Relaxed structures from a DFT study of a single Ir adatom at a B step (with a triangular microfacet), with In in every second site of its edge, of Ir(111)

They can include metastable forms and reference structures, such as a clean host or a free molecule. Learned potentials proposed many of the starting structures, and made any amorphous part.

A clean slab (In2Ir94), relaxed in r2SCAN+rVV10 with the first 48 atoms held:
96
Lattice="10.8442 0 0 0 12.7159 0 0 0 24.9" pbc="T T F"
Ir 0 4.624 2
Ir 2.711 4.624 2
Ir 5.422 4.624 2
Ir 8.133 4.624 2
Ir 1.356 6.936 2.409
Ir 4.067 6.936 2.409
Ir 6.778 6.936 2.409
Ir 9.489 6.936 2.409
Ir 0 9.248 2.817
Ir 2.711 9.248 2.817
Ir 5.422 9.248 2.817
Ir 8.133 9.248 2.817
Ir 1.356 11.56 3.226
Ir 4.067 11.56 3.226
Ir 6.778 11.56 3.226
Ir 9.489 11.56 3.226
Ir 0 1.156 3.635
Ir 2.711 1.156 3.635
Ir 5.422 1.156 3.635
Ir 8.133 1.156 3.635
Ir 1.356 3.468 4.043
Ir 4.067 3.468 4.043
Ir 6.778 3.468 4.043
Ir 9.489 3.468 4.043
Ir 0 5.78 4.452
Ir 2.711 5.78 4.452
Ir 5.422 5.78 4.452
Ir 8.133 5.78 4.452
Ir 1.356 8.092 4.861
Ir 4.067 8.092 4.861
Ir 6.778 8.092 4.861
Ir 9.489 8.092 4.861
Ir 0 10.404 5.27
Ir 2.711 10.404 5.27
Ir 5.422 10.404 5.27
Ir 8.133 10.404 5.27
Ir 1.356 0 5.678
Ir 4.067 0 5.678
Ir 6.778 0 5.678
Ir 9.489 0 5.678
Ir 0 2.312 6.087
Ir 2.711 2.312 6.087
Ir 5.422 2.312 6.087
Ir 8.133 2.312 6.087
Ir 1.356 4.624 6.496
Ir 4.067 4.624 6.496
Ir 6.778 4.624 6.496
Ir 9.489 4.624 6.496
Ir 2.713 6.929 6.878
Ir 5.42 6.929 6.878
Ir 8.135 6.929 6.878
Ir 10.843 6.929 6.878
Ir 1.356 9.237 7.297
Ir 4.067 9.236 7.297
Ir 6.778 9.237 7.297
Ir 9.489 9.236 7.297
Ir 2.713 11.557 7.688
Ir 5.42 11.557 7.688
Ir 8.136 11.557 7.688
Ir 10.842 11.557 7.688
Ir 1.356 1.137 8.105
Ir 4.067 1.146 8.117
Ir 6.778 1.137 8.105
Ir 9.489 1.146 8.117
Ir 2.715 3.446 8.498
Ir 5.418 3.446 8.498
Ir 8.137 3.446 8.498
Ir 10.84 3.446 8.498
Ir 1.356 5.785 8.927
Ir 4.067 5.779 8.921
Ir 6.778 5.785 8.927
Ir 9.489 5.779 8.921
Ir 0.01 8.127 9.369
Ir 2.701 8.127 9.369
Ir 5.432 8.127 9.369
Ir 8.123 8.127 9.369
Ir 1.356 10.448 9.715
Ir 4.067 10.412 9.696
Ir 6.778 10.448 9.715
Ir 9.489 10.412 9.696
Ir 0.003 -0.001 10.11
Ir 2.708 -0.001 10.11
Ir 5.425 -0.001 10.11
Ir 8.13 -0.001 10.11
Ir 1.356 2.295 10.509
Ir 4.067 2.324 10.509
Ir 6.778 2.295 10.509
Ir 9.489 2.324 10.509
Ir 0.036 4.552 10.899
Ir 2.675 4.552 10.899
Ir 5.458 4.552 10.899
Ir 8.098 4.552 10.899
Ir 1.356 6.847 11.285
Ir 6.778 6.847 11.285
In 4.067 6.931 11.657
In 9.489 6.931 11.657

A clean slab (In2Ir94), relaxed in PBEsol with the first 48 atoms held:
96
Lattice="10.834 0 0 0 12.704 0 0 0 24.8766" pbc="T T F"
Ir 0 4.62 1.998
Ir 2.708 4.62 1.998
Ir 5.417 4.62 1.998
Ir 8.125 4.62 1.998
Ir 1.354 6.929 2.406
Ir 4.063 6.929 2.406
Ir 6.771 6.929 2.406
Ir 9.48 6.929 2.406
Ir 0 9.239 2.815
Ir 2.708 9.239 2.815
Ir 5.417 9.239 2.815
Ir 8.125 9.239 2.815
Ir 1.354 11.549 3.223
Ir 4.063 11.549 3.223
Ir 6.771 11.549 3.223
Ir 9.48 11.549 3.223
Ir 0 1.155 3.631
Ir 2.708 1.155 3.631
Ir 5.417 1.155 3.631
Ir 8.125 1.155 3.631
Ir 1.354 3.465 4.04
Ir 4.063 3.465 4.04
Ir 6.771 3.465 4.04
Ir 9.48 3.465 4.04
Ir 0 5.775 4.448
Ir 2.708 5.775 4.448
Ir 5.417 5.775 4.448
Ir 8.125 5.775 4.448
Ir 1.354 8.084 4.856
Ir 4.063 8.084 4.856
Ir 6.771 8.084 4.856
Ir 9.48 8.084 4.856
Ir 0 10.394 5.265
Ir 2.708 10.394 5.265
Ir 5.417 10.394 5.265
Ir 8.125 10.394 5.265
Ir 1.354 0 5.673
Ir 4.063 0 5.673
Ir 6.771 0 5.673
Ir 9.48 0 5.673
Ir 0 2.31 6.081
Ir 2.708 2.31 6.081
Ir 5.417 2.31 6.081
Ir 8.125 2.31 6.081
Ir 1.354 4.62 6.49
Ir 4.063 4.62 6.49
Ir 6.771 4.62 6.49
Ir 9.48 4.62 6.49
Ir 2.71 6.924 6.873
Ir 5.415 6.924 6.873
Ir 8.127 6.924 6.873
Ir 10.832 6.924 6.873
Ir 1.354 9.23 7.292
Ir 4.063 9.229 7.291
Ir 6.771 9.23 7.292
Ir 9.48 9.229 7.291
Ir 2.711 11.547 7.682
Ir 5.415 11.547 7.682
Ir 8.127 11.547 7.682
Ir 10.832 11.547 7.682
Ir 1.354 1.139 8.096
Ir 4.063 1.145 8.106
Ir 6.771 1.139 8.096
Ir 9.48 1.145 8.106
Ir 2.713 3.444 8.489
Ir 5.413 3.444 8.489
Ir 8.13 3.444 8.489
Ir 10.83 3.444 8.489
Ir 1.354 5.778 8.915
Ir 4.063 5.773 8.912
Ir 6.771 5.778 8.915
Ir 9.48 5.773 8.912
Ir 0.01 8.119 9.358
Ir 2.699 8.119 9.358
Ir 5.427 8.119 9.358
Ir 8.116 8.119 9.358
Ir 1.354 10.438 9.703
Ir 4.063 10.405 9.686
Ir 6.771 10.438 9.703
Ir 9.48 10.405 9.686
Ir 0.002 0 10.098
Ir 2.706 0 10.098
Ir 5.419 0 10.098
Ir 8.123 0 10.098
Ir 1.354 2.292 10.497
Ir 4.063 2.318 10.498
Ir 6.771 2.292 10.497
Ir 9.48 2.318 10.498
Ir 0.034 4.546 10.887
Ir 2.674 4.546 10.887
Ir 5.451 4.546 10.887
Ir 8.091 4.546 10.887
Ir 1.354 6.835 11.271
Ir 6.771 6.835 11.271
In 4.063 6.922 11.649
In 9.48 6.922 11.649

A clean slab (In2Ir94), relaxed in RPBE with the first 48 atoms held:
96
Lattice="10.9924 0 0 0 12.8898 0 0 0 25.2404" pbc="T T F"
Ir 0 4.687 2.027
Ir 2.748 4.687 2.027
Ir 5.496 4.687 2.027
Ir 8.244 4.687 2.027
Ir 1.374 7.031 2.442
Ir 4.122 7.031 2.442
Ir 6.87 7.031 2.442
Ir 9.618 7.031 2.442
Ir 0 9.374 2.856
Ir 2.748 9.374 2.856
Ir 5.496 9.374 2.856
Ir 8.244 9.374 2.856
Ir 1.374 11.718 3.27
Ir 4.122 11.718 3.27
Ir 6.87 11.718 3.27
Ir 9.618 11.718 3.27
Ir 0 1.172 3.685
Ir 2.748 1.172 3.685
Ir 5.496 1.172 3.685
Ir 8.244 1.172 3.685
Ir 1.374 3.515 4.099
Ir 4.122 3.515 4.099
Ir 6.87 3.515 4.099
Ir 9.618 3.515 4.099
Ir 0 5.859 4.513
Ir 2.748 5.859 4.513
Ir 5.496 5.859 4.513
Ir 8.244 5.859 4.513
Ir 1.374 8.203 4.927
Ir 4.122 8.203 4.927
Ir 6.87 8.203 4.927
Ir 9.618 8.203 4.927
Ir 0 10.546 5.342
Ir 2.748 10.546 5.342
Ir 5.496 10.546 5.342
Ir 8.244 10.546 5.342
Ir 1.374 0 5.756
Ir 4.122 0 5.756
Ir 6.87 0 5.756
Ir 9.618 0 5.756
Ir 0 2.344 6.17
Ir 2.748 2.344 6.17
Ir 5.496 2.344 6.17
Ir 8.244 2.344 6.17
Ir 1.374 4.687 6.585
Ir 4.122 4.687 6.585
Ir 6.87 4.687 6.585
Ir 9.618 4.687 6.585
Ir 2.75 7.023 6.971
Ir 5.494 7.023 6.971
Ir 8.246 7.023 6.971
Ir 10.991 7.023 6.971
Ir 1.374 9.364 7.394
Ir 4.122 9.361 7.395
Ir 6.87 9.364 7.394
Ir 9.618 9.361 7.395
Ir 2.751 11.716 7.789
Ir 5.494 11.716 7.789
Ir 8.247 11.716 7.789
Ir 10.99 11.716 7.789
Ir 1.374 1.155 8.211
Ir 4.122 1.162 8.223
Ir 6.87 1.155 8.211
Ir 9.618 1.162 8.223
Ir 2.753 3.494 8.61
Ir 5.492 3.494 8.61
Ir 8.249 3.494 8.61
Ir 10.988 3.494 8.61
Ir 1.374 5.864 9.045
Ir 4.122 5.86 9.043
Ir 6.87 5.864 9.045
Ir 9.618 5.86 9.043
Ir 0.01 8.239 9.496
Ir 2.738 8.239 9.496
Ir 5.506 8.239 9.496
Ir 8.235 8.239 9.496
Ir 1.374 10.593 9.841
Ir 4.122 10.556 9.822
Ir 6.87 10.593 9.841
Ir 9.618 10.556 9.822
Ir 0.003 12.888 10.243
Ir 2.745 12.888 10.243
Ir 5.499 12.888 10.243
Ir 8.242 12.888 10.243
Ir 1.374 2.323 10.649
Ir 6.87 2.323 10.649
Ir 4.122 2.353 10.649
Ir 9.618 2.353 10.649
Ir 0.036 4.608 11.044
Ir 2.712 4.608 11.044
Ir 5.533 4.608 11.044
Ir 8.208 4.608 11.044
Ir 1.374 6.933 11.438
Ir 6.87 6.933 11.438
In 4.122 7.025 11.869
In 9.618 7.025 11.869
